Relaxed structures from a DFT study of gaseous Mo(C4H6)(CO)2; name: (butadiene)dicarbonylmolybdenum

They can include metastable forms and fragments. An ion may have rearranged or come apart. Learned potentials proposed many of the starting structures.

The neutral form of Mo(C4H6)(CO)2 (6 C, 6 H, 1 Mo and 2 O atoms, singlet), relaxed in ωB97X-D3(BJ):
15
pbc="F F F"
Mo -0.504 0.598 -0.618
C -1.777 -0.45 0.935
C -0.626 -1.23 0.701
C 0.699 -0.696 0.698
C 0.956 0.677 0.984
H -1.753 0.359 1.681
H -2.759 -0.912 0.799
H -0.75 -2.23 0.273
H 1.498 -1.337 0.314
H 1.985 1.031 0.884
H 0.399 1.178 1.792
C 0.647 1.978 -1.509
O 1.372 2.734 -1.983
C 0.11 -0.5 -2.057
O 0.502 -1.199 -2.894

The cation of Mo(C4H6)(CO)2 (6 C, 6 H, 1 Mo and 2 O atoms, charge +1, doublet), relaxed in ωB97X-D3(BJ):
15
pbc="F F F"
Mo -0.501 0.618 -0.634
C -1.732 -0.459 0.944
C -0.625 -1.255 0.648
C 0.709 -0.704 0.633
C 0.955 0.651 0.975
H -1.679 0.335 1.703
H -2.735 -0.855 0.759
H -0.767 -2.248 0.211
H 1.514 -1.321 0.226
H 1.973 1.028 0.841
H 0.401 1.142 1.788
C 0.655 2.179 -1.462
O 1.345 2.998 -1.817
C 0.08 -0.668 -2.023
O 0.409 -1.441 -2.79

The anion of Mo(C4H6)(CO)2 (6 C, 6 H, 1 Mo and 2 O atoms, charge -1, doublet), relaxed in ωB97X-D3(BJ):
15
pbc="F F F"
Mo -0.602 -0.419 0.519
C 0.828 1.017 1.532
C 1.479 0.506 0.352
C 0.875 0.456 -0.925
C -0.467 0.944 -1.17
H 0.241 1.945 1.45
H 1.367 0.931 2.482
H 2.385 -0.098 0.482
H 1.373 -0.156 -1.684
H -0.747 1.932 -0.768
H -0.877 0.766 -2.17
C -0.093 -2.148 -0.055
O 0.255 -3.214 -0.423
C -2.469 -1.027 0.299
O -3.548 -1.435 0.08
